Relaxed structures from a DFT study of a Ga vacancy near the interface of Al2O3 on GaN(0001)

They can include metastable forms and reference structures, such as a clean host or a free molecule. Learned potentials proposed many of the starting structures, and made any amorphous part.

A periodic cell (Al52Ga74H4N75O79, charge -1), relaxed in r2SCAN:
284
Lattice="11.4785 0 0 -0.4415 11.47 0 -0.3313 -0.3754 23.6772" pbc="T T T"
N 7.873 5.508 0.012
N 0.801 10.094 0.035
N 8.756 2.462 0.091
N 2.533 4.007 0.064
N 10.975 4.799 0.1
N 6.557 0.183 0.245
N 0.349 1.687 0.175
N 4.769 6.269 0.165
N 1.7 7.075 0.236
N 6.971 8.553 0.154
N 3.918 9.375 0.183
N 10.057 7.843 0.278
N 9.157 10.902 0.292
Ga 7.345 3.742 0.611
Ga 5.163 1.486 0.671
Ga 2.166 2.201 0.703
Ga 10.498 3.023 0.739
Ga 4.319 4.472 0.744
Ga 2.553 10.629 0.749
Ga 1.246 5.257 0.792
Ga 9.593 6.011 0.782
Ga 6.571 6.749 0.8
Ga 3.5 7.578 0.821
Ga 0.354 8.36 0.837
Ga 5.68 9.831 0.838
Ga 10.974 11.342 0.803
Ga 8.313 0.752 0.872
Ga 8.69 9.086 0.893
N 7.351 3.719 2.568
N 5.177 1.437 2.66
N 2.11 2.21 2.67
N 10.527 3.003 2.682
N 4.313 4.486 2.684
N 1.263 5.285 2.724
N 9.635 6.015 2.722
N 3.461 7.578 2.736
N 2.536 10.625 2.709
N 10.951 11.385 2.743
N 8.3 0.741 2.823
N 6.57 6.763 2.767
N 0.361 8.333 2.768
N 8.735 9.1 2.801
N 5.659 9.861 2.758
Ga 3.421 0.937 3.345
Ga 0.347 1.713 3.349
Ga 8.725 2.58 3.287
Ga 5.625 3.217 3.311
Ga 7.866 5.437 3.305
Ga 6.504 0.186 3.373
Ga 2.568 3.989 3.366
Ga 10.988 4.777 3.378
Ga 4.778 6.27 3.423
Ga 1.709 7.062 3.405
Ga 10.057 7.802 3.38
Ga 3.881 9.36 3.373
Ga 0.791 10.114 3.406
Ga 9.175 10.887 3.406
Ga 6.963 8.557 3.481
N 8.773 3.221 5.145
N 8.317 4.825 5.131
N 6.46 0.221 5.325
N 3.375 0.922 5.307
N 0.292 1.715 5.312
N 5.553 3.201 5.278
N 2.527 3.948 5.318
N 11.096 4.807 5.325
N 4.629 6.237 5.273
N 1.665 7.093 5.345
N 10.033 7.764 5.333
N 6.999 8.75 5.325
N 3.846 9.369 5.319
N 0.747 10.111 5.351
N 9.199 10.908 5.354
Ga 4.279 4.546 5.928
Ga 3.487 7.545 5.942
Ga 11.381 -0.062 6.008
Ga 5.116 1.444 5.972
Ga 2.071 2.205 5.975
Ga 10.563 3.082 5.966
Ga 1.316 5.305 5.989
Ga 9.692 5.962 5.97
Ga 0.325 8.313 5.988
Ga 8.698 9.009 5.99
Ga 5.613 9.788 5.971
Ga 2.521 10.608 5.978
Ga 8.169 0.347 6.071
Ga 7.139 3.745 6.114
N 8.265 0.656 7.937
N 5.141 1.45 7.919
N 2.069 2.197 7.941
N 10.494 2.959 7.922
N 4.296 4.499 7.885
N 9.603 5.999 7.909
N 3.42 7.575 7.904
N 0.329 8.304 7.945
N 8.766 9.091 7.938
N 5.615 9.893 7.924
N 2.512 10.62 7.93
N -0.09 -0.093 7.958
N 7.359 3.719 7.982
N 1.22 5.263 7.968
N 6.556 6.805 8.034
Ga 4.811 6.313 8.444
Ga 8.723 2.456 8.54
Ga 2.564 3.982 8.546
Ga 6.955 8.568 8.484
Ga 3.854 9.349 8.543
Ga 6.455 0.195 8.599
Ga 3.388 0.919 8.59
Ga 0.324 1.671 8.624
Ga 5.569 3.227 8.574
Ga 10.907 4.754 8.585
Ga 7.812 5.562 8.563
Ga 1.685 7.06 8.574
Ga 10.047 7.774 8.584
Ga 0.773 10.072 8.612
Ga 9.197 10.854 8.603
N 4.744 6.315 10.418
N 6.453 0.268 10.545
N 3.373 0.916 10.549
N 8.725 2.443 10.479
N 5.598 3.244 10.491
N 2.584 3.968 10.509
N 10.051 7.744 10.543
N 6.978 8.698 10.458
N 3.839 9.374 10.489
N 9.201 10.887 10.54
N 0.317 1.63 10.617
N 10.87 4.737 10.56
N 7.817 5.51 10.556
N 1.681 7.029 10.566
N 0.781 10.013 10.579
Ga 1.217 5.215 11.004
Ga 6.494 6.878 11.011
Ga 10.459 2.927 11.145
Ga 7.377 3.716 11.062
Ga 4.352 4.577 11.085
Ga 3.478 7.581 11.088
Ga 8.75 9.104 11.093
Ga 5.619 9.92 11.075
Ga 8.262 0.667 11.19
Ga 5.093 1.525 11.219
Ga 2.093 2.209 11.177
Ga 0.321 8.228 11.248
Ga 2.521 10.596 11.206
Ga 9.522 6.011 11.281
Ga -0.525 11.265 11.301
H 8.312 0.613 12.723
O 1.11 5.014 12.841
O 6.557 7.385 12.812
O 7.299 3.33 12.886
O 4.768 4.794 12.932
O 3.855 7.524 12.904
O 9.066 8.953 12.927
O 5.31 10.011 12.892
O 4.666 1.994 13.008
O 1.82 2.419 13.014
O 10.398 2.999 13.088
O -0.262 10.696 13.097
O 2.542 10.82 13.09
O 9.027 6.132 13.152
O 0.216 7.841 13.162
Al 8.11 7.663 13.636
Al 5.6 3.339 13.768
Al 0.539 3.56 13.787
Al 5.284 8.389 13.797
Al 8.731 2.904 13.892
Al 4.021 6.081 13.922
Al 0.838 6.369 13.933
Al 4.136 10.893 13.97
Al 10.559 9.179 14.071
Al 1.126 11.118 14.295
Al 2.943 2.364 14.415
O 8.667 1.333 14.76
O -0.281 5.236 14.84
O 2.421 6.2 14.769
O 6.965 8.617 14.846
Al 9.346 5.746 14.919
O 5.555 0.474 15.001
O 4.136 3.611 15.009
O 4.247 9.419 14.99
O 5.078 6.864 15.07
O 9.667 7.631 15.115
O 3.088 0.72 15.194
O 0.438 0.769 15.174
O 6.657 2.98 15.239
O 8.974 4.026 15.184
O 0.718 9.609 15.231
O 9.447 10.247 15.217
O 1.42 3.115 15.324
Al 10.164 0.502 15.366
Al 7.037 1.176 15.591
O 7.527 5.946 15.662
Al 7.964 9.637 15.931
Al 6.5 7.323 16.125
Al 7.463 4.226 16.296
Al 4.515 0.846 16.498
Al 2.423 6.498 16.513
Al 0.668 1.987 16.608
Al -0.152 5.088 16.639
O 7.259 11.088 16.556
Al 4.34 3.964 16.733
Al 4.077 9.161 16.677
O 10.353 1.463 16.824
O 0.746 6.527 16.915
O 2.597 8.218 16.858
Al 0.979 9.089 16.889
O 9.731 5.834 16.964
Al 9.625 7.622 17.021
O 7.972 8.277 17.08
O 6.161 1.44 17.208
O 3.827 2.364 17.289
O 5.923 4.524 17.377
O 3.228 5.22 17.419
O 5.337 8.06 17.357
O 10.768 8.916 17.438
O 0.032 3.57 17.489
O 3.993 10.761 17.465
O 8.515 3.822 17.773
Al 9.57 2.459 18.013
Al 7.157 0.362 18.075
O 1.518 1.398 18.111
O 1.561 9.858 18.469
O 8.509 1.187 18.743
Al 9.068 5.367 18.693
Al 3.311 2.322 18.977
O 9.703 7.234 19.002
Al 5.08 7.685 19.071
Al 10.274 9.311 19.12
Al 1.54 -0.017 19.198
Al 5.898 4.646 19.207
O 2.147 3.684 19.343
O 5.917 10.803 19.259
O -0.623 11.028 19.304
Al 0.325 3.476 19.367
O 10.721 4.97 19.429
Al 2.936 5.328 19.375
O 4.654 6.019 19.417
O 3.754 8.822 19.422
O 8.685 10.129 19.35
Al 4.102 10.661 19.364
O 10.573 2.207 19.488
O 1.684 6.651 19.463
O 3.4 0.601 19.593
Al 9.872 0.508 19.673
O 4.817 3.273 19.67
O 7.545 5.221 19.697
Al 1.95 8.456 19.651
Al -0.187 6.676 19.808
O 6.507 8.103 19.941
Al 7.121 9.694 19.874
O 0.121 8.51 20.078
O 1.583 -0.274 21.133
O 6.746 2.096 21.323
O 0.544 3.632 21.292
O 3.058 5.138 21.3
O 3.986 10.63 21.324
O 9.332 0.635 21.402
O 3.396 2.284 21.527
Al 5.245 2.939 21.547
O 5.817 4.78 21.511
O 10.789 6.327 21.543
O 2.048 8.663 21.468
O 8.974 3.865 21.563
Al 7.614 5.146 21.645
O 7.248 9.767 21.642
Al 3.166 0.46 21.68
O 8.033 6.936 21.714
O 4.835 7.648 21.737
O 10.031 9.28 21.734
Al 0.483 9.601 21.769
Al 8.36 2.14 21.884
Al 2.24 3.646 21.859
Al 10.62 4.528 21.903
Al 6.638 8.074 21.9
Al 4.49 5.9 21.987
Al 3.673 9.011 22.014
Al 9.639 7.539 22.135
Al 8.768 10.491 22.153
H 0.008 1.278 22.831
H 6.276 -0.22 22.902
H 1.364 6.733 22.893
N 3.097 0.514 23.647
N 5.251 2.861 23.604

A periodic cell (Al52Ga74H4N75O79, charge -1), relaxed in r2SCAN:
284
Lattice="11.4785 0 0 -0.4415 11.47 0 -0.3313 -0.3754 23.6772" pbc="T T T"
N 7.813 5.489 0.042
N 0.753 10.078 0.038
N 8.697 2.441 0.122
N 2.491 3.998 0.091
N 10.908 4.771 0.128
N 6.498 0.154 0.238
N 0.287 1.674 0.199
N 4.707 6.253 0.197
N 6.919 8.534 0.159
N 3.862 9.34 0.211
N 1.649 7.054 0.282
N 9.998 7.823 0.295
N 9.11 10.876 0.292
Ga 5.12 1.469 0.681
Ga 2.112 2.178 0.7
Ga 7.312 3.73 0.7
Ga 10.425 2.997 0.795
Ga 4.276 4.464 0.801
Ga 1.174 5.229 0.811
Ga 9.524 5.994 0.824
Ga 6.51 6.736 0.83
Ga 0.29 8.347 0.846
Ga 2.502 10.612 0.755
Ga 10.917 11.322 0.818
Ga 8.254 0.716 0.877
Ga 3.451 7.548 0.884
Ga 8.631 9.067 0.915
Ga 5.633 9.807 0.856
N 5.13 1.413 2.662
N 2.049 2.177 2.662
N 10.44 2.957 2.739
N 7.345 3.71 2.673
N 1.155 5.244 2.743
N 2.477 10.608 2.71
N 8.234 0.668 2.797
N 4.257 4.491 2.771
N 9.55 6.005 2.756
N 6.468 6.764 2.775
N 3.397 7.533 2.823
N 0.284 8.321 2.771
N 8.657 9.065 2.822
N 5.601 9.828 2.773
N 10.889 11.354 2.754
Ga 3.375 0.922 3.342
Ga 5.602 3.186 3.328
Ga 2.473 3.956 3.344
Ga 6.455 0.149 3.392
Ga 0.287 1.677 3.369
Ga 8.659 2.467 3.403
Ga 10.86 4.743 3.416
Ga 1.593 7.026 3.382
Ga 9.982 7.783 3.421
Ga 3.825 9.358 3.373
Ga 0.733 10.094 3.414
Ga 9.111 10.844 3.438
Ga 7.776 5.486 3.457
Ga 4.755 6.269 3.534
Ga 6.896 8.523 3.526
N 6.446 0.16 5.337
N 3.354 0.925 5.302
N 0.264 1.656 5.326
N 5.593 3.164 5.278
N 2.401 3.914 5.289
N 7.831 5.412 5.32
N 1.499 7.033 5.316
N 3.793 9.383 5.315
N 8.672 2.406 5.355
N 10.871 4.731 5.366
N 9.962 7.782 5.37
N 6.893 8.624 5.392
N 0.714 10.084 5.357
N 9.127 10.834 5.384
N 4.509 6.221 5.495
Ga 4.19 4.346 5.819
Ga 3.234 7.63 5.846
Ga 5.131 1.408 5.943
Ga 8.224 0.629 5.972
Ga 2.01 2.156 5.969
Ga 10.428 2.946 5.972
Ga 7.354 3.747 5.951
Ga 1.141 5.24 5.964
Ga 9.46 5.996 5.982
Ga 0.217 8.308 5.994
Ga 8.599 9.022 6.007
Ga 5.603 9.811 5.97
Ga 2.472 10.626 5.969
Ga 10.869 11.354 5.997
Ga 4.72 6.279 7.527
N 4.251 4.414 7.785
N 3.328 7.604 7.818
N 8.247 0.638 7.943
N 5.133 1.413 7.897
N 2.043 2.177 7.937
N 10.472 2.938 7.945
N 7.369 3.722 7.931
N 1.154 5.251 7.943
N 5.594 9.854 7.947
N 2.478 10.621 7.923
N 9.475 6.008 7.971
N 0.273 8.292 7.958
N 8.652 9.016 7.993
N 10.902 11.341 7.96
Ga 8.702 2.425 8.541
Ga 5.597 3.201 8.464
Ga 2.526 3.976 8.489
Ga 1.64 7.041 8.535
Ga 3.821 9.354 8.499
Ga 6.47 0.185 8.576
Ga 3.384 0.917 8.571
Ga 0.297 1.646 8.612
Ga 10.84 4.742 8.57
Ga 10.002 7.758 8.619
Ga 0.744 10.063 8.607
Ga 9.136 10.833 8.591
Ga 7.745 5.468 8.692
Ga 6.87 8.595 8.663
N 6.059 6.667 8.793
N 5.174 6.436 10.156
N 5.681 3.229 10.407
N 3.892 9.412 10.448
N 6.486 0.281 10.544
N 3.408 0.927 10.535
N 8.776 2.434 10.491
N 2.684 4.022 10.453
N 1.794 7.027 10.528
N 9.252 10.9 10.547
N 0.372 1.644 10.607
N 10.938 4.736 10.553
N 7.918 5.488 10.641
N 10.116 7.743 10.582
N 7.057 8.724 10.58
N 0.821 10.016 10.58
Ga 4.505 4.627 10.876
Ga 3.631 7.597 10.913
Ga 1.288 5.223 10.978
Ga 2.151 2.247 11.137
Ga 10.51 2.928 11.135
Ga 7.435 3.682 11.065
Ga 8.85 9.136 11.146
Ga 5.656 9.954 11.091
Ga 8.301 0.664 11.194
Ga 5.123 1.544 11.188
Ga 6.715 6.897 11.197
Ga 0.407 8.228 11.246
Ga 2.555 10.607 11.197
Ga 9.634 6.001 11.329
Ga -0.472 11.288 11.299
H 8.332 0.6 12.73
O 4.039 7.444 12.726
O 4.868 4.829 12.758
O 1.128 5.031 12.814
O 7.336 3.315 12.884
O 6.695 7.364 12.941
O 5.352 9.997 12.898
O 4.678 2.038 12.99
O 1.862 2.452 12.966
O 9.144 8.99 12.974
O 10.44 3.002 13.088
O -0.207 10.743 13.108
O 2.584 10.811 13.083
O 9.128 6.14 13.183
O 0.271 7.863 13.159
Al 5.645 3.375 13.711
Al 8.25 7.692 13.745
Al 0.585 3.573 13.77
Al 4.095 6.044 13.838
Al 5.357 8.38 13.801
Al 8.779 2.9 13.883
Al 0.873 6.381 13.916
Al 4.172 10.875 13.963
Al 10.633 9.242 14.087
Al 3.014 2.392 14.339
Al 1.174 11.142 14.321
O 2.494 6.249 14.676
O 8.688 1.344 14.768
O -0.223 5.233 14.847
O 4.158 3.746 14.913
O 6.993 8.656 14.888
O 5.582 0.47 14.988
Al 9.399 5.726 14.953
O 5.103 6.857 15.03
O 4.274 9.397 14.968
O 9.649 7.637 15.139
O 3.127 0.745 15.152
O 0.479 0.781 15.209
O 6.636 2.993 15.229
O 8.968 4.028 15.176
O 0.729 9.603 15.234
O 1.493 3.121 15.28
O 9.482 10.28 15.253
Al 10.201 0.538 15.388
Al 7.052 1.191 15.587
O 7.557 5.964 15.703
Al 7.995 9.667 15.966
Al 6.513 7.34 16.131
Al 7.451 4.236 16.284
Al 2.508 6.554 16.419
Al 4.53 0.863 16.478
Al 0.72 2.052 16.6
Al -0.057 5.18 16.649
O 7.272 11.113 16.57
Al 4.331 4.008 16.675
O 0.789 6.709 16.749
Al 4.114 9.195 16.669
O 10.383 1.578 16.799
O 2.664 8.244 16.837
Al 0.964 8.944 16.867
O 9.794 5.834 16.96
Al 9.594 7.614 17.057
O 7.966 8.303 17.115
O 6.165 1.455 17.202
O 3.829 2.4 17.222
O 5.906 4.537 17.359
O 3.191 5.238 17.362
O 5.343 8.062 17.35
O 10.741 8.903 17.445
O 0.184 3.667 17.48
O 4.004 10.785 17.457
O 8.508 3.84 17.76
Al 9.524 2.457 18.018
Al 7.137 0.366 18.083
O 1.56 1.413 18.102
O 1.528 9.816 18.449
O 8.5 1.184 18.745
Al 9.05 5.36 18.708
Al 3.285 2.316 18.919
O 9.66 7.2 19.006
Al 5.055 7.676 19.063
Al 10.278 9.352 19.111
Al 1.548 -0.033 19.168
Al 5.866 4.63 19.195
O 5.91 10.794 19.262
O -0.63 11.064 19.272
Al 0.326 3.503 19.363
O 2.151 3.685 19.352
O 10.701 4.968 19.434
Al 2.905 5.334 19.374
O 4.618 6.007 19.385
O 1.629 6.645 19.427
O 3.733 8.817 19.413
O 8.682 10.136 19.371
Al 4.094 10.653 19.379
O 10.57 2.232 19.455
O 3.397 0.598 19.585
Al 9.867 0.53 19.693
O 4.795 3.253 19.656
O 7.512 5.192 19.704
Al 1.923 8.451 19.65
Al -0.237 6.676 19.844
O 6.477 8.089 19.942
Al 7.114 9.672 19.872
O 0.081 8.509 20.084
O 1.568 -0.3 21.114
O 6.7 2.079 21.345
O 0.519 3.639 21.3
O 3.016 5.148 21.305
O 3.951 10.607 21.334
O 9.31 0.639 21.414
O 5.764 4.77 21.527
O 2.014 8.634 21.469
O 3.376 2.28 21.556
Al 5.205 2.933 21.563
O 8.932 3.847 21.58
O 10.743 6.312 21.566
O 7.221 9.749 21.64
Al 3.136 0.45 21.687
Al 7.564 5.124 21.672
O 7.987 6.913 21.724
O 4.795 7.629 21.743
O 9.997 9.263 21.744
Al 0.45 9.585 21.778
Al 8.309 2.13 21.924
Al 2.215 3.645 21.879
Al 10.578 4.506 21.934
Al 6.598 8.06 21.91
Al 4.444 5.888 22.025
Al 3.632 8.988 22.04
Al 9.587 7.525 22.157
Al 8.737 10.479 22.156
H 6.21 -0.255 22.896
H -0.082 1.277 22.855
H 1.342 6.716 22.94
N 3.05 0.494 23.647
N 5.215 2.86 23.661

A periodic cell (Al52Ga74H4N75O79, charge -1), relaxed in r2SCAN:
284
Lattice="11.4785 0 0 -0.4415 11.47 0 -0.3313 -0.3754 23.6772" pbc="T T T"
N 7.865 5.494 0.028
N 0.796 10.086 0.034
N 8.745 2.45 0.105
N 2.525 4.001 0.078
N 10.959 4.781 0.122
N 6.966 8.549 0.143
N 6.543 0.166 0.233
N 0.337 1.684 0.194
N 4.752 6.26 0.16
N 1.687 7.058 0.247
N 3.91 9.363 0.187
N 10.05 7.833 0.282
N 9.157 10.884 0.284
Ga 5.164 1.478 0.678
Ga 2.16 2.191 0.71
Ga 7.356 3.733 0.672
Ga 10.475 3.007 0.778
Ga 4.316 4.463 0.75
Ga 1.228 5.241 0.811
Ga 9.58 6.004 0.801
Ga 6.558 6.746 0.777
Ga 3.486 7.569 0.82
Ga 0.346 8.353 0.838
Ga 5.675 9.819 0.838
Ga 2.549 10.623 0.751
Ga 10.967 11.333 0.805
Ga 8.302 0.728 0.86
Ga 8.684 9.076 0.892
N 5.187 1.431 2.662
N 2.111 2.199 2.674
N 10.499 2.973 2.725
N 7.391 3.717 2.652
N 4.31 4.477 2.695
N 1.232 5.262 2.747
N 9.622 6.019 2.735
N 6.535 6.776 2.726
N 3.442 7.564 2.744
N 2.543 10.619 2.71
N 10.953 11.371 2.743
N 8.288 0.686 2.782
N 0.361 8.329 2.768
N 8.725 9.082 2.805
N 5.654 9.841 2.765
Ga 3.433 0.933 3.348
Ga 5.641 3.21 3.332
Ga 6.509 0.169 3.38
Ga 0.351 1.697 3.365
Ga 8.719 2.486 3.38
Ga 2.557 3.977 3.369
Ga 10.939 4.755 3.396
Ga 7.841 5.493 3.372
Ga 4.774 6.264 3.384
Ga 1.687 7.044 3.404
Ga 10.061 7.801 3.394
Ga 3.876 9.35 3.38
Ga 0.797 10.11 3.408
Ga 9.174 10.872 3.41
Ga 6.957 8.535 3.459
N 7.977 5.382 5.239
N 6.508 0.188 5.327
N 3.418 0.931 5.307
N 0.341 1.694 5.32
N 8.735 2.451 5.332
N 5.634 3.21 5.29
N 2.525 3.959 5.324
N 10.958 4.751 5.346
N 4.582 6.226 5.254
N 1.655 7.051 5.348
N 10.07 7.814 5.342
N 7.014 8.746 5.332
N 3.863 9.36 5.327
N 0.785 10.109 5.351
N 9.199 10.893 5.354
Ga 4.321 4.504 5.93
Ga -0.085 -0.081 5.999
Ga 8.281 0.667 5.969
Ga 5.178 1.448 5.956
Ga 2.097 2.194 5.979
Ga 10.498 2.97 5.976
Ga 7.386 3.754 5.954
Ga 1.237 5.264 5.987
Ga 9.585 6.037 5.965
Ga 3.46 7.563 5.958
Ga 0.342 8.325 5.995
Ga 8.739 9.081 5.992
Ga 5.633 9.847 5.981
Ga 2.547 10.624 5.98
N 8.289 0.673 7.924
N 5.169 1.46 7.904
N 2.093 2.201 7.942
N 10.515 2.956 7.941
N 7.408 3.74 7.905
N 4.309 4.511 7.875
N 9.614 6.029 7.916
N 3.417 7.585 7.906
N 0.345 8.319 7.949
N 8.776 9.106 7.939
N 5.622 9.902 7.924
N 2.53 10.633 7.931
N -0.072 -0.088 7.955
N 1.219 5.264 7.962
N 6.54 6.847 8.065
Ga 4.782 6.315 8.448
Ga 8.73 2.461 8.538
Ga 5.631 3.246 8.508
Ga 2.573 3.984 8.539
Ga 7.83 5.55 8.515
Ga 6.976 8.624 8.498
Ga 3.863 9.366 8.546
Ga 6.506 0.213 8.562
Ga 3.42 0.935 8.586
Ga 0.345 1.676 8.628
Ga 10.902 4.756 8.57
Ga 1.678 7.061 8.572
Ga 10.06 7.793 8.586
Ga 0.789 10.088 8.615
Ga 9.194 10.888 8.582
N 5.626 3.262 10.44
N 4.761 6.326 10.409
N 6.481 0.268 10.515
N 3.395 0.931 10.545
N 8.736 2.461 10.482
N 2.596 3.979 10.505
N 7.819 5.534 10.518
N 10.067 7.762 10.546
N 6.994 8.702 10.459
N 3.85 9.384 10.49
N 9.219 10.902 10.533
N 0.342 1.643 10.629
N 10.875 4.75 10.553
N 1.69 7.036 10.563
N 0.8 10.027 10.583
Ga 7.389 3.733 11.046
Ga 1.222 5.222 10.998
Ga 6.508 6.887 11.018
Ga 10.471 2.937 11.135
Ga 4.372 4.571 11.063
Ga 3.485 7.592 11.082
Ga 8.772 9.124 11.089
Ga 5.633 9.937 11.061
Ga 8.277 0.681 11.178
Ga 5.138 1.534 11.176
Ga 2.119 2.221 11.197
Ga 0.336 8.243 11.249
Ga 2.536 10.618 11.208
Ga 9.529 6.025 11.262
Ga -0.512 11.279 11.298
H 8.313 0.628 12.713
O 1.102 5.031 12.835
O 6.568 7.387 12.811
O 7.311 3.373 12.877
O 4.759 4.783 12.918
O 3.865 7.517 12.893
O 9.071 8.967 12.925
O 5.334 10.004 12.881
O 4.771 1.95 12.959
O 1.833 2.454 13.041
O 10.395 3.007 13.082
O 9.028 6.139 13.136
O -0.252 10.708 13.096
O 2.555 10.843 13.098
O 0.224 7.86 13.167
Al 8.123 7.673 13.634
Al 5.601 3.322 13.743
Al 0.513 3.589 13.784
Al 5.29 8.383 13.791
Al 8.727 2.908 13.879
Al 4.019 6.073 13.913
Al 0.834 6.381 13.932
Al 4.166 10.894 13.939
Al 10.564 9.198 14.066
Al 1.128 11.145 14.3
Al 2.856 2.405 14.51
O 8.649 1.339 14.754
O -0.292 5.242 14.828
O 2.419 6.203 14.765
O 6.965 8.617 14.844
Al 9.337 5.745 14.908
O 5.529 0.473 15.013
O 4.118 3.605 15.002
O 4.249 9.419 14.973
O 5.079 6.858 15.057
O 9.66 7.629 15.108
O 0.412 0.794 15.159
O 3.039 0.757 15.228
O 6.643 2.983 15.231
O 8.974 4.023 15.181
O 0.716 9.639 15.238
O 9.441 10.248 15.217
Al 10.141 0.504 15.359
O 1.363 3.151 15.355
Al 7.017 1.18 15.588
O 7.524 5.942 15.655
Al 7.958 9.639 15.934
Al 6.497 7.319 16.118
Al 7.461 4.223 16.29
Al 4.492 0.845 16.501
Al 2.414 6.491 16.512
Al 0.628 1.971 16.623
Al -0.167 5.061 16.629
O 7.247 11.09 16.551
Al 4.346 3.966 16.729
Al 4.066 9.158 16.66
O 10.326 1.431 16.839
O 2.58 8.218 16.848
O 0.745 6.481 16.924
Al 0.978 9.117 16.893
O 9.724 5.829 16.962
Al 9.622 7.616 17.016
O 7.969 8.274 17.078
O 6.146 1.44 17.209
O 3.816 2.373 17.292
O 5.326 8.055 17.346
O 5.924 4.525 17.376
O 3.233 5.22 17.416
O 10.772 8.905 17.439
O -0.023 3.545 17.5
O 3.974 10.754 17.457
O 8.506 3.817 17.771
Al 9.568 2.459 18.021
Al 7.147 0.366 18.074
O 1.497 1.384 18.106
O 1.559 9.862 18.478
Al 9.062 5.362 18.694
O 8.495 1.188 18.753
Al 3.317 2.329 18.986
O 9.698 7.23 19.005
Al 5.072 7.679 19.062
Al 10.265 9.298 19.123
Al 1.528 -0.016 19.206
Al 5.896 4.641 19.207
O 5.904 10.797 19.25
O 2.134 3.677 19.336
O 8.675 10.123 19.343
O -0.633 11.016 19.317
Al 0.31 3.469 19.38
O 10.712 4.963 19.435
Al 2.928 5.321 19.373
O 4.649 6.013 19.421
O 3.746 8.814 19.418
Al 4.087 10.655 19.358
O 10.564 2.196 19.503
O 1.68 6.644 19.466
O 3.393 0.606 19.594
Al 9.859 0.5 19.676
O 4.813 3.272 19.675
O 7.541 5.21 19.704
Al 1.944 8.449 19.652
Al -0.192 6.666 19.812
O 6.499 8.095 19.933
Al 7.11 9.689 19.865
O 0.118 8.501 20.077
O 1.579 -0.276 21.137
O 6.738 2.088 21.333
O 0.538 3.626 21.303
O 3.048 5.129 21.298
O 3.976 10.623 21.32
O 9.321 0.625 21.408
O 3.398 2.284 21.54
O 5.809 4.774 21.521
O 2.042 8.657 21.47
Al 5.245 2.938 21.565
O 8.968 3.855 21.576
O 10.784 6.314 21.551
O 7.24 9.759 21.633
Al 3.163 0.457 21.684
Al 7.607 5.131 21.656
O 8.024 6.922 21.718
O 4.829 7.643 21.736
O 10.024 9.264 21.728
Al 0.477 9.595 21.769
Al 8.351 2.131 21.899
Al 2.233 3.642 21.873
Al 10.611 4.516 21.924
Al 6.632 8.068 21.891
Al 4.479 5.895 21.982
Al 3.667 9.005 22.016
Al 9.632 7.525 22.138
Al 8.763 10.477 22.147
H 6.249 -0.241 22.89
H -0.016 1.288 22.85
H 1.35 6.707 22.905
N 5.261 2.858 23.633
N 3.094 0.508 23.651
